Relaxed structures from a DFT study of interstitial H in amorphous InGaZnO4 (cooled at 270 K/ps)

They can include metastable forms and reference structures, such as a clean host or a free molecule. Learned potentials proposed many of the starting structures, and made any amorphous part.

A periodic cell (24 Ga, 1 H, 24 In, 96 O and 24 Zn atoms, charge +1), relaxed in r2SCAN:
169
Lattice="13.0094 0 0 0 13.0094 0 0 0 13.0094" pbc="T T T"
Zn 0.667 6.533 0.009
O 6.822 10.214 0.019
O 7.383 2.608 0.075
In 0.658 12.011 0.073
O 8.899 7.957 0.186
Ga 8.231 11.406 0.314
O 11.727 3.744 0.416
O 3.435 2.47 0.623
O 3.283 5.793 0.588
In 5.357 5.862 0.586
Zn 4.112 8.879 0.551
O 12.878 10.06 0.791
O 11.656 12.503 1.002
O 8.418 0.047 1.127
O 7.388 5.512 1.135
Zn 10.694 7.36 1.164
O 5.495 7.779 1.4
In 7.375 8.797 1.496
O 4.076 0.04 1.641
In 10.882 10.611 1.702
H 4.604 3.586 1.922
Ga 10.82 4.181 1.877
O 9.999 5.805 1.986
O 0.899 6.947 1.969
O 8.693 10.43 2.029
O 1.39 12.548 1.977
In 2.408 1.48 2.117
In 7.384 3.514 2.088
O 5.265 4.268 2.123
O 0.495 2.068 2.241
Zn 0.408 8.806 2.153
O 3.688 9.481 2.228
O 9.462 2.982 2.436
Zn 2.636 5.995 2.387
O 11.282 8.648 2.501
In 2.8 11.233 2.681
In 12.48 0.231 2.807
Zn 7.863 0.328 2.918
O 6.661 1.876 3.084
Zn 8.607 6.152 3.183
Ga 4.823 8.429 3.349
In 5.123 0.557 3.448
O 11.914 4.399 3.415
O 1.733 4.537 3.482
O 6.601 8.882 3.473
O 1.24 9.977 3.537
Zn 0.279 6.094 3.647
O 4.118 6.686 3.606
O 11.342 11.552 3.599
Ga 0.198 3.147 3.689
O 6.537 12.137 3.652
Zn 7.502 10.549 3.785
O 7.415 4.868 3.917
Zn 5.532 5.297 3.909
O 3.401 1.802 3.98
Ga 9.943 2.179 4.044
O 11.727 1.725 4.137
O 9.205 0.534 4.279
O 9.049 7.742 4.255
Ga 10.864 8.198 4.272
O 3.711 12.115 4.299
O 11.804 6.665 4.747
O 0.599 12.829 4.72
Ga 2.117 9.007 4.867
Ga 10.066 12.059 4.877
O 1.504 7.308 4.973
O 3.99 9.135 4.984
Zn 2.356 0.463 5.112
In 2.87 3.597 5.055
Zn 10.892 5.017 5.184
O 8.835 10.754 5.182
In 12.851 10.952 5.239
O 1.017 2.578 5.298
O 9.762 3.346 5.411
O 4.593 4.612 5.426
Zn 3.202 6.384 5.443
O 11.855 9.217 5.398
Zn 8.067 4.236 5.729
Zn 12.438 0.956 5.864
Ga 8.266 7.317 5.903
In 4.151 11.1 6.076
O 6.482 6.923 6.201
O 1.598 10.193 6.208
O 9.224 5.81 6.313
Zn 12.841 7.631 6.305
O 11.278 12.312 6.264
O 2.057 4.975 6.54
O 6.133 10.374 6.588
Ga 7.977 10.436 6.762
O 3.032 12.772 6.753
O 11.785 4.498 6.906
O 6.865 3.504 7.018
In 0.622 3.583 7.206
In 5.621 5.16 7.247
O 4.065 6.808 7.173
In 5.255 8.503 7.169
O 8.355 8.665 7.186
Zn 10.53 2.9 7.285
O 12.351 1.914 7.521
O 11.363 7.605 7.556
O 9.469 1.398 7.835
O 3.711 9.933 7.776
O 2.474 2.322 7.861
O 1.163 7.844 7.893
Zn 10.238 12.671 7.902
Ga 1.727 9.595 8.024
In 10.62 5.799 8.087
O 8.758 11.414 8.085
Ga 2.511 0.532 8.283
In 2.392 6.249 8.315
O 12.944 10.34 8.417
In 7.799 2.358 8.49
O 9.444 4.062 8.699
O 4.296 4.63 8.911
Zn 11.831 8.795 8.873
In 7.843 7.887 9.039
O 1.345 4.507 9.105
O 6.949 5.826 9.086
O 6.806 0.606 9.184
Ga 2.953 3.438 9.225
O 0.977 0.193 9.334
O 5.787 8.283 9.304
Zn 12.169 1.428 9.361
Zn 3.888 10.872 9.531
O 3.7 12.885 9.505
O 9.426 6.76 9.631
Ga 12.925 11.672 9.627
O 11.28 12.676 9.651
In 7.772 11.756 9.818
O 11.9 5.766 9.933
O 2.221 9.906 9.858
Ga 8.428 4.918 9.976
Ga 5.34 0.206 10.162
O 3.223 6.843 10.193
O 7.335 3.344 10.325
In 5.214 6.157 10.262
O 5.693 11.322 10.318
O 8.081 9.59 10.385
Ga 0.103 4.563 10.52
O 12.301 2.913 10.561
O 11.168 8.635 10.71
O 2.73 2.651 10.846
Ga 2.604 8.43 10.918
Zn 1.583 1.091 11.083
Ga 10.801 6.675 11.075
In 6.12 9.335 11.226
O 12.71 11.16 11.379
Zn 9.54 9.225 11.616
O 5.297 1.259 11.703
Ga 6.204 2.978 11.707
O 9.264 5.375 11.652
O 8.28 12.582 11.651
O 6.488 6.977 11.845
O 4.131 9.105 11.764
O 5.066 4.452 11.87
In 10.951 12.498 11.853
O 1.055 4.915 12.026
Zn 12.633 9.147 12.011
O 12.92 0.87 12.114
O 10.2 1.446 12.082
O 1.288 8.168 12.108
Ga 11.806 2.383 12.3
O 2.526 12.847 12.27
In 2.911 4.102 12.404
Ga 8.499 1.192 12.705
Ga 8.121 6.334 12.676
O 11.74 6.997 12.657
O 9.962 10.781 12.688
Ga 3.96 0.775 12.917

A periodic cell (24 Ga, 1 H, 24 In, 96 O and 24 Zn atoms, charge +1), relaxed in HSE06:
169
Lattice="13.0094 0 0 0 13.0094 0 0 0 13.0094" pbc="T T T"
O 6.821 10.215 0.003
O 7.385 2.597 0.062
In 0.666 12.014 0.089
O 8.875 7.955 0.189
Ga 8.225 11.416 0.304
O 11.709 3.708 0.436
Zn 4.151 8.893 0.543
O 3.411 2.469 0.625
O 3.295 5.767 0.588
In 5.356 5.855 0.577
O 12.873 10.064 0.788
O 11.679 12.497 1.02
O 8.414 0.047 1.125
O 7.374 5.479 1.099
Zn 10.672 7.354 1.163
O 5.506 7.768 1.385
In 7.363 8.815 1.479
O 4.083 0.061 1.645
In 10.879 10.621 1.7
H 4.604 3.588 1.908
Ga 10.814 4.179 1.888
O 9.992 5.8 2.001
O 0.901 6.949 1.964
O 8.693 10.433 2.007
O 1.408 12.535 1.986
In 2.423 1.469 2.128
In 7.385 3.514 2.075
O 5.264 4.264 2.114
Zn 0.397 8.808 2.152
O 3.715 9.51 2.212
O 0.518 2.045 2.266
Zn 2.638 5.998 2.38
O 9.454 2.993 2.454
O 11.263 8.657 2.494
In 2.797 11.222 2.709
In 12.498 0.221 2.821
Zn 7.861 0.349 2.917
O 6.644 1.886 3.061
Zn 8.619 6.146 3.216
Ga 4.818 8.44 3.344
In 5.125 0.562 3.442
O 11.917 4.386 3.419
O 6.592 8.902 3.44
O 1.738 4.537 3.488
O 1.247 9.967 3.539
Zn 0.286 6.092 3.644
O 4.128 6.696 3.598
O 11.34 11.556 3.599
Ga 0.205 3.142 3.689
O 6.54 12.162 3.669
Zn 7.495 10.563 3.776
O 7.41 4.864 3.912
Zn 5.52 5.273 3.896
O 3.4 1.794 3.99
Ga 9.954 2.181 4.047
O 11.732 1.714 4.129
O 9.213 0.54 4.271
O 9.05 7.738 4.28
Ga 10.863 8.197 4.264
O 3.722 12.111 4.302
O 11.807 6.67 4.733
O 0.6 12.815 4.734
Ga 2.11 9.008 4.878
Ga 10.061 12.063 4.872
O 1.512 7.308 4.971
O 3.977 9.152 4.966
Zn 2.365 0.444 5.122
In 2.865 3.594 5.053
Zn 10.911 5.017 5.202
O 8.819 10.773 5.187
In 12.838 10.948 5.242
O 1.017 2.587 5.301
O 9.772 3.339 5.419
O 4.583 4.609 5.423
Zn 3.206 6.384 5.438
O 11.846 9.221 5.387
Zn 8.077 4.234 5.727
Zn 12.431 0.955 5.865
Ga 8.28 7.318 5.931
In 4.177 11.096 6.069
O 6.5 6.927 6.248
O 1.566 10.182 6.213
O 9.236 5.808 6.313
Zn 12.835 7.634 6.303
O 11.265 12.313 6.263
O 2.068 4.959 6.547
O 6.135 10.357 6.588
Ga 7.978 10.435 6.767
O 3.056 12.76 6.76
O 11.797 4.509 6.923
O 6.868 3.519 7.026
In 0.622 3.587 7.202
In 5.613 5.16 7.242
O 4.071 6.807 7.166
In 5.256 8.498 7.191
O 8.366 8.672 7.203
Zn 10.521 2.91 7.3
O 12.348 1.927 7.519
O 11.375 7.598 7.569
O 3.711 9.931 7.75
O 9.459 1.409 7.867
O 2.473 2.315 7.869
O 1.184 7.831 7.877
Zn 10.223 12.678 7.91
Ga 1.722 9.583 8.022
In 10.627 5.802 8.097
O 8.735 11.425 8.092
Ga 2.523 0.529 8.281
In 2.403 6.245 8.306
O 12.949 10.329 8.445
In 7.782 2.358 8.489
O 9.444 4.078 8.697
O 4.297 4.627 8.903
Zn 11.81 8.8 8.883
In 7.845 7.889 9.046
O 1.346 4.512 9.098
O 6.945 5.833 9.101
O 6.792 0.613 9.183
Ga 2.948 3.442 9.221
O 0.986 0.189 9.329
O 5.802 8.292 9.299
Zn 12.177 1.425 9.356
Zn 3.889 10.875 9.505
O 3.701 12.885 9.507
O 9.429 6.771 9.621
Ga 12.933 11.676 9.631
O 11.291 12.672 9.657
O 2.241 9.888 9.839
In 7.758 11.766 9.82
O 11.89 5.752 9.946
Ga 8.424 4.922 9.967
Ga 5.337 0.206 10.168
O 3.244 6.848 10.172
O 7.334 3.344 10.316
In 5.215 6.144 10.263
O 5.693 11.324 10.304
O 8.072 9.593 10.385
Ga 0.108 4.559 10.518
O 12.308 2.908 10.568
O 11.159 8.634 10.725
O 2.717 2.663 10.842
Ga 2.618 8.424 10.91
Zn 1.584 1.086 11.087
Ga 10.795 6.672 11.076
In 6.116 9.346 11.21
O 12.734 11.172 11.387
O 9.248 5.398 11.636
Zn 9.533 9.243 11.619
O 5.283 1.266 11.699
Ga 6.208 2.978 11.702
O 8.221 12.584 11.653
O 6.472 6.968 11.837
O 4.138 9.11 11.755
O 5.062 4.443 11.864
In 10.993 12.5 11.864
O 1.061 4.912 12.021
Zn 12.644 9.153 12.006
O 12.911 0.863 12.116
O 10.198 1.416 12.08
O 1.286 8.158 12.076
Ga 11.793 2.375 12.295
O 2.52 12.856 12.29
In 2.907 4.093 12.406
Ga 8.493 1.177 12.696
Ga 8.101 6.337 12.666
O 11.725 6.99 12.66
O 9.963 10.812 12.678
Ga 3.958 0.786 12.923
Zn 0.656 6.536 13.006

A periodic cell (24 Ga, 24 In, 96 O and 24 Zn atoms), relaxed in r2SCAN:
168
Lattice="13.0094 0 0 0 13.0094 0 0 0 13.0094" pbc="T T T"
Zn 0.637 6.556 0.028
O 6.846 10.271 0.035
O 7.369 2.612 0.115
In 0.689 12.033 0.078
O 8.914 8.006 0.192
Ga 8.258 11.434 0.343
O 3.246 2.448 0.491
O 11.723 3.764 0.461
O 3.316 6.049 0.546
Zn 3.694 8.194 0.555
In 5.438 5.763 0.727
O 12.892 10.073 0.799
O 11.689 12.515 1.014
O 8.466 0.07 1.168
O 7.527 5.578 1.199
Zn 10.681 7.394 1.174
O 5.489 7.736 1.412
In 7.321 8.825 1.481
O 4.098 0.103 1.604
In 10.894 10.627 1.712
Ga 10.798 4.207 1.917
O 0.903 6.947 1.979
O 8.709 10.433 2.039
O 1.443 12.557 1.978
In 2.45 1.538 2.134
O 5.276 4.262 2.141
O 10.087 5.869 2.101
O 3.548 9.328 2.114
In 7.282 3.51 2.16
Zn 0.412 8.813 2.169
O 0.513 2.062 2.269
Zn 2.649 5.946 2.397
O 9.428 3.02 2.465
O 11.294 8.672 2.516
In 2.842 11.163 2.586
In 12.516 0.232 2.82
Zn 7.875 0.301 2.957
Zn 8.539 6.168 3.126
O 6.707 1.849 3.214
Ga 4.787 8.417 3.261
In 5.128 0.562 3.43
O 11.919 4.401 3.449
O 1.74 4.534 3.481
O 6.557 8.915 3.452
O 1.22 10.006 3.539
O 4.077 6.689 3.616
O 11.34 11.573 3.61
O 6.517 12.103 3.619
Ga 0.189 3.142 3.705
Zn 0.271 6.101 3.657
Zn 5.472 5.195 3.839
Zn 7.515 10.533 3.801
O 3.402 1.786 4.017
O 7.418 4.897 3.988
O 11.715 1.724 4.141
Ga 9.929 2.193 4.055
O 3.7 12.084 4.228
O 9.203 0.545 4.324
O 9.024 7.751 4.271
Ga 10.841 8.195 4.272
O 0.584 12.838 4.742
O 11.801 6.679 4.763
Ga 2.118 9.022 4.842
O 3.982 9.168 4.923
Ga 10.073 12.07 4.899
O 1.484 7.331 4.989
Zn 2.362 0.413 5.071
In 2.881 3.594 5.065
Zn 10.879 5.035 5.197
O 8.829 10.774 5.208
In 12.847 10.947 5.229
O 1.009 2.6 5.309
O 9.765 3.351 5.439
O 4.596 4.622 5.448
Zn 3.205 6.403 5.432
O 11.813 9.234 5.406
Zn 8.066 4.252 5.744
Zn 12.428 0.97 5.878
Ga 8.277 7.33 5.932
In 4.176 11.095 6.019
O 1.584 10.191 6.202
O 9.238 5.827 6.35
O 6.502 6.957 6.293
Zn 12.835 7.659 6.306
O 11.276 12.322 6.293
O 2.056 4.997 6.535
O 6.145 10.384 6.6
O 3.058 12.77 6.722
Ga 7.99 10.445 6.795
O 11.779 4.523 6.929
O 6.881 3.529 7.062
In 0.617 3.61 7.198
O 4.051 6.84 7.164
In 5.26 8.52 7.203
O 8.375 8.682 7.228
Zn 10.527 2.926 7.304
In 5.625 5.185 7.256
O 12.352 1.938 7.532
O 11.382 7.629 7.58
O 3.713 9.96 7.745
O 2.495 2.347 7.829
O 9.485 1.423 7.887
O 1.155 7.871 7.92
Zn 10.232 12.687 7.93
Ga 1.736 9.618 8.016
In 10.618 5.83 8.108
O 8.754 11.428 8.128
Ga 2.527 0.554 8.245
In 2.388 6.273 8.305
O 12.965 10.371 8.436
In 7.807 2.379 8.531
O 9.45 4.088 8.739
O 4.31 4.659 8.92
Zn 11.855 8.822 8.89
O 1.343 4.528 9.095
O 6.948 5.856 9.132
In 7.815 7.918 9.085
O 6.826 0.612 9.212
Ga 2.962 3.464 9.2
O 0.999 0.23 9.321
O 5.754 8.313 9.347
Zn 12.174 1.466 9.375
Zn 3.911 10.904 9.488
O 3.727 12.913 9.455
O 9.43 6.806 9.648
Ga 12.951 11.712 9.637
O 11.301 12.709 9.67
O 2.259 9.929 9.849
In 7.76 11.748 9.872
Ga 8.425 4.948 10.004
O 11.915 5.798 9.955
Ga 5.343 0.227 10.169
O 3.204 6.842 10.192
In 5.21 6.193 10.307
O 7.334 3.369 10.364
O 8.035 9.604 10.441
O 5.67 11.337 10.356
Ga 0.125 4.591 10.528
O 12.309 2.947 10.586
O 11.18 8.675 10.725
O 2.723 2.71 10.824
Ga 2.627 8.457 10.905
Zn 1.593 1.145 11.087
Ga 10.802 6.71 11.081
In 6.048 9.345 11.327
O 12.736 11.186 11.386
Zn 9.536 9.257 11.628
O 5.277 1.291 11.695
Ga 6.2 2.989 11.744
O 9.282 5.408 11.666
O 8.284 12.616 11.685
O 5.069 4.479 11.916
O 6.517 6.991 11.861
O 4.104 8.989 11.89
In 10.978 12.531 11.873
O 1.075 4.955 12.042
Zn 12.654 9.169 12.027
O 12.932 0.902 12.123
O 10.213 1.474 12.111
O 1.33 8.191 12.144
O 2.529 12.817 12.201
Ga 11.818 2.415 12.329
In 2.944 4.184 12.406
Ga 8.513 1.221 12.746
Ga 8.137 6.383 12.68
O 11.739 7.036 12.666
O 9.984 10.815 12.693
Ga 3.914 0.796 12.879

A periodic cell (24 Ga, 1 H, 24 In, 96 O and 24 Zn atoms, charge -1), relaxed in r2SCAN:
169
Lattice="13.0094 0 0 0 13.0094 0 0 0 13.0094" pbc="T T T"
Ga 3.884 0.633 0.02
In 0.74 11.972 0.011
Zn 0.688 6.465 0.08
O 9.042 7.976 0.055
O 6.909 10.204 0.097
O 7.253 2.211 0.211
O 6.966 4.681 0.242
Ga 8.314 11.388 0.347
O 3.249 2.279 0.512
O 11.835 3.645 0.523
Zn 3.297 8.493 0.456
H 4.396 7.193 0.578
O 12.854 10.015 0.764
In 5.117 5.571 0.865
O 11.797 12.567 0.983
O 2.969 5.002 1.075
Zn 10.65 7.373 1.153
O 8.63 12.979 1.222
In 7.56 8.804 1.499
O 4.378 12.721 1.524
O 7.142 6.789 1.593
In 10.965 10.696 1.717
Ga 10.829 4.207 1.896
O 1.47 12.354 1.87
O 9.925 5.795 1.959
O 0.916 6.979 1.998
In 7.295 3.41 2.07
O 3.729 9.311 2.106
O 8.8 10.415 2.094
Zn 0.378 8.858 2.206
O 5.153 4.062 2.341
O 9.472 3.008 2.42
In 3.012 3.123 2.358
In 3.029 11.224 2.44
O 1.047 2.126 2.469
O 11.284 8.651 2.516
Zn 2.589 6.126 2.624
In 12.831 0.349 2.703
Zn 7.911 0.27 2.966
Zn 8.418 6.276 3.084
O 6.742 1.808 3.193
In 5.136 0.534 3.321
O 6.49 9.002 3.307
O 12.047 4.483 3.39
O 4.253 6.723 3.52
Ga 4.769 8.514 3.456
O 1.315 9.987 3.496
O 11.432 11.628 3.579
Ga 0.291 3.167 3.74
O 1.992 4.482 3.72
Zn 0.176 6.181 3.65
Zn 7.528 10.557 3.803
O 6.574 12.154 3.806
O 7.442 4.816 3.89
Zn 5.521 5.135 3.947
O 11.815 1.775 3.994
Ga 10.009 2.178 3.989
O 3.593 1.91 4.109
O 3.752 12.072 4.182
O 9.262 0.56 4.32
O 8.998 7.79 4.29
Ga 10.806 8.258 4.281
O 0.645 12.89 4.709
Zn 2.437 0.45 4.824
O 11.746 6.721 4.807
O 1.574 7.28 4.847
Ga 2.112 9.021 4.848
Ga 10.14 12.079 4.859
O 3.978 9.193 5.017
In 12.901 10.997 5.122
Zn 10.815 5.077 5.201
O 8.901 10.759 5.192
O 0.94 2.644 5.431
O 9.8 3.353 5.375
Zn 3.191 6.295 5.443
O 11.861 9.271 5.367
O 4.563 4.694 5.548
In 2.965 3.382 5.554
Zn 8.053 4.192 5.691
Zn 12.494 1.038 5.835
Ga 8.256 7.361 5.959
In 4.234 11.2 6.017
O 6.467 7.018 6.234
O 1.554 10.19 6.175
O 9.169 5.82 6.337
Zn 12.767 7.725 6.347
O 11.314 12.401 6.266
O 2.013 5.026 6.613
O 6.166 10.41 6.56
O 3.082 12.871 6.582
Ga 8.018 10.473 6.776
O 11.651 4.59 6.96
O 6.877 3.581 7.081
O 4.026 6.908 7.147
In 0.472 3.725 7.223
In 5.217 8.589 7.207
Zn 10.459 2.949 7.317
In 5.666 5.282 7.317
O 8.356 8.705 7.257
O 12.296 1.99 7.539
O 11.299 7.67 7.596
O 2.63 2.406 7.679
O 3.687 10.073 7.733
O 1.155 7.879 7.832
O 9.421 1.48 7.933
Zn 10.225 12.762 7.885
Ga 1.711 9.644 7.981
Ga 2.576 0.586 8.135
In 10.502 5.884 8.148
O 8.731 11.511 8.091
In 2.405 6.306 8.329
O 12.926 10.339 8.4
In 7.768 2.474 8.637
O 9.363 4.144 8.807
O 4.21 4.751 8.893
Zn 11.791 8.837 8.927
Ga 2.923 3.493 9.138
O 1.277 4.534 9.086
O 6.86 5.906 9.145
In 7.739 7.977 9.14
O 1.023 0.201 9.177
O 6.794 0.705 9.295
O 5.704 8.438 9.309
Zn 12.196 1.464 9.38
O 3.756 12.978 9.377
Zn 3.906 10.973 9.509
Ga 12.952 11.698 9.578
O 11.318 12.704 9.63
O 9.343 6.843 9.685
O 2.207 9.974 9.811
In 7.709 11.818 9.834
O 11.807 5.835 9.985
Ga 8.376 5.033 10.105
O 3.189 6.948 10.194
Ga 5.299 0.339 10.285
In 5.161 6.197 10.403
O 8.038 9.698 10.415
O 5.65 11.419 10.389
O 7.284 3.488 10.479
Ga 0.028 4.618 10.495
O 12.214 2.982 10.56
O 2.598 2.59 10.656
O 11.191 8.644 10.758
Ga 2.67 8.564 10.881
Zn 1.691 0.926 10.985
Ga 10.706 6.713 11.182
In 6.059 9.403 11.344
O 12.77 11.132 11.328
Zn 9.516 9.273 11.607
O 6.539 7.2 11.738
O 8.305 12.529 11.697
O 5.146 1.363 11.775
O 4.798 4.522 11.834
O 9.22 5.52 11.77
In 11.041 12.496 11.847
O 1.081 5.001 11.924
O 4.074 9.261 11.867
O 12.958 0.866 11.977
Ga 6.275 3.218 11.997
O 10.229 1.428 12.088
Zn 12.632 9.05 12.099
O 2.59 12.66 12.131
Ga 11.837 2.365 12.295
In 2.792 3.894 12.291
O 1.574 8.217 12.36
O 11.84 7.045 12.692
O 10.049 10.8 12.709
Ga 8.556 1.085 12.756
Ga 7.9 6.353 12.836

A periodic cell (24 Ga, 1 H, 24 In, 96 O and 24 Zn atoms, charge -1), relaxed in HSE06:
169
Lattice="13.0094 0 0 0 13.0094 0 0 0 13.0094" pbc="T T T"
Ga 3.873 0.647 0.032
O 9.06 7.995 0.049
In 0.727 11.974 0.024
Zn 0.688 6.463 0.059
O 6.928 10.212 0.079
O 7.284 2.295 0.19
O 6.896 4.75 0.29
H 4.409 7.15 0.298
Ga 8.3 11.431 0.322
Zn 3.344 8.484 0.417
O 3.226 2.287 0.53
O 11.818 3.612 0.559
O 12.813 10.019 0.75
In 5.084 5.645 1.046
O 11.809 12.579 0.998
O 2.975 5.013 1.122
Zn 10.652 7.366 1.148
O 8.566 0.005 1.206
In 7.611 8.846 1.484
O 4.366 12.746 1.547
O 7.18 6.845 1.584
In 10.959 10.717 1.705
Ga 10.829 4.196 1.929
O 1.446 12.284 1.893
O 9.978 5.806 2.025
O 0.867 6.956 1.966
In 7.284 3.406 2.082
O 3.729 9.32 2.069
O 8.819 10.462 2.076
Zn 0.356 8.838 2.163
In 3.025 3.118 2.374
O 5.151 4.005 2.373
In 3.063 11.231 2.409
O 1.061 2.095 2.503
O 9.467 3.019 2.46
O 11.264 8.661 2.52
In 12.844 0.345 2.716
Zn 2.566 6.147 2.713
Zn 7.912 0.285 2.985
Zn 8.416 6.28 3.078
O 6.731 1.808 3.19
O 4.474 6.688 3.154
In 5.135 0.541 3.339
O 6.517 9.057 3.255
O 12.055 4.461 3.434
Ga 4.821 8.498 3.368
O 1.3 9.93 3.477
Zn 0.129 6.167 3.598
O 11.44 11.616 3.577
O 2.008 4.418 3.745
Ga 0.312 3.143 3.769
Zn 7.53 10.592 3.805
O 6.565 12.183 3.848
O 7.452 4.81 3.888
O 11.828 1.763 4.006
Ga 10.026 2.175 4.013
Zn 5.53 5.101 3.97
O 3.596 1.888 4.141
O 3.749 12.043 4.173
O 9.292 0.548 4.305
O 9.008 7.77 4.318
Ga 10.801 8.259 4.275
O 1.851 7.178 4.543
O 0.644 12.855 4.722
Zn 2.441 0.413 4.844
O 11.809 6.76 4.846
Ga 2.176 8.959 4.772
O 4.03 9.142 4.944
Ga 10.159 12.067 4.87
In 12.947 10.935 5.021
Zn 10.845 5.093 5.24
O 8.897 10.77 5.2
O 9.818 3.347 5.402
O 11.787 9.31 5.389
O 0.94 2.624 5.469
In 2.96 3.355 5.567
O 4.533 4.718 5.556
Zn 3.169 6.233 5.555
Zn 8.071 4.198 5.7
Zn 12.485 1.007 5.854
Ga 8.26 7.353 5.983
In 4.276 11.172 5.974
O 1.523 10.05 6.116
O 6.47 6.993 6.246
O 9.193 5.824 6.346
O 11.29 12.421 6.282
Zn 12.638 7.807 6.433
O 6.172 10.393 6.539
O 2.01 4.99 6.649
O 3.087 12.808 6.592
Ga 8.02 10.467 6.779
O 11.661 4.622 6.999
O 6.874 3.6 7.091
In 0.455 3.717 7.235
O 4.03 6.904 7.192
In 5.238 8.574 7.201
Zn 10.442 2.961 7.346
In 5.659 5.282 7.349
O 8.322 8.699 7.274
O 12.276 2.005 7.554
O 2.667 2.38 7.692
O 11.207 7.713 7.676
O 1.165 7.819 7.737
O 3.684 10.045 7.657
Ga 1.713 9.591 7.935
Zn 10.2 12.782 7.889
O 9.399 1.502 7.995
Ga 2.597 0.561 8.133
O 8.705 11.524 8.09
In 10.493 5.886 8.186
In 2.406 6.28 8.366
O 12.948 10.322 8.41
In 7.737 2.486 8.656
O 9.341 4.168 8.814
O 4.185 4.745 8.897
Zn 11.722 8.913 8.967
O 1.264 4.514 9.093
O 1.034 0.204 9.175
Ga 2.916 3.471 9.152
O 6.823 5.923 9.161
In 7.723 7.989 9.172
O 6.759 0.724 9.298
O 5.713 8.496 9.283
Zn 12.191 1.465 9.394
Zn 3.934 10.944 9.435
O 3.754 12.951 9.383
Ga 12.97 11.703 9.568
O 11.33 12.694 9.629
O 9.314 6.842 9.704
O 2.237 9.926 9.742
In 7.691 11.842 9.823
O 11.788 5.825 10.014
Ga 8.359 5.055 10.111
O 3.203 6.953 10.196
Ga 5.284 0.326 10.306
In 5.151 6.18 10.447
O 8.039 9.725 10.408
O 5.655 11.412 10.357
O 7.274 3.519 10.487
Ga 0.023 4.612 10.51
O 12.198 2.986 10.58
O 2.59 2.604 10.685
O 11.164 8.653 10.784
Ga 2.684 8.573 10.873
Zn 1.687 0.932 10.997
Ga 10.684 6.716 11.199
In 6.062 9.433 11.329
O 12.795 11.142 11.32
Zn 9.501 9.312 11.617
O 6.569 7.246 11.678
O 8.237 12.56 11.685
O 5.14 1.315 11.808
O 4.786 4.524 11.818
O 9.185 5.537 11.788
O 4.079 9.306 11.833
In 11.073 12.513 11.841
O 1.095 4.991 11.922
O 12.932 0.865 11.973
Ga 6.285 3.32 12.027
O 10.217 1.412 12.09
Zn 12.638 9.047 12.09
O 2.558 12.676 12.174
Ga 11.813 2.363 12.305
In 2.814 3.914 12.324
O 1.576 8.229 12.335
Ga 8.526 1.103 12.733
O 11.835 7.041 12.684
O 10.038 10.864 12.69
Ga 7.863 6.393 12.826
